Relaxed crystal structures

Cd32S32F (P-43m), no spin, relaxed in r2SCAN:
{"group": "P-43m", "cell": {"a": 10.942}, "sites": [["F", "1a", 0, 0, 0], ["Cd", "4e", 0.1224, 0.1224, 0.1224], ["Cd", "4e", 0.6247, 0.6247, 0.6247], ["Cd", "12i", 0.3747, 0.3747, 0.1249], ["Cd", "12i", 0.1274, 0.1274, 0.6204], ["S", "4e", 0.8574, 0.8574, 0.8574], ["S", "4e", 0.375, 0.375, 0.375], ["S", "12i", 0.1246, 0.1246, 0.3724], ["S", "12i", 0.3784, 0.3784, 0.8744]]}

Cd16OS16 (Cm), no spin, relaxed in r2SCAN:
{"group": "Cm", "cell": {"a": 14.514, "b": 8.358, "c": 13.572, "beta": 92.07}, "sites": [["Cd", "2a", 0, 0, 0], ["Cd", "2a", 0.0062, 0, 0.494], ["Cd", "2a", 0.1623, 0, 0.7447], ["Cd", "2a", 0.171, 0, 0.247], ["Cd", "2a", 0.4943, 0, 0.9959], ["Cd", "2a", 0.5233, 0, 0.47], ["Cd", "2a", 0.6674, 0, 0.7405], ["Cd", "2a", 0.6744, 0, 0.2405], ["Cd", "4b", 0.2443, 0.2527, 0.9927], ["Cd", "4b", 0.2627, 0.2427, 0.4981], ["Cd", "4b", 0.41, 0.2624, 0.7533], ["Cd", "4b", 0.4196, 0.2497, 0.2438], ["O", "2a", 0.5504, 0, 0.6331], ["S", "2a", 0.0027, 0, 0.1869], ["S", "2a", 0.1616, 0, 0.9329], ["S", "2a", 0.172, 0, 0.4349], ["S", "2a", 0.4437, 0, 0.6722], ["S", "2a", 0.5039, 0, 0.1845], ["S", "2a", 0.6568, 0, 0.9275], ["S", "2a", 0.6897, 0, 0.4271], ["S", "2a", 0.9943, 0, 0.6833], ["S", "4b", 0.2434, 0.2486, 0.6841], ["S", "4b", 0.252, 0.2471, 0.1807], ["S", "4b", 0.4112, 0.2544, 0.9397], ["S", "4b", 0.4257, 0.2465, 0.4321]]}
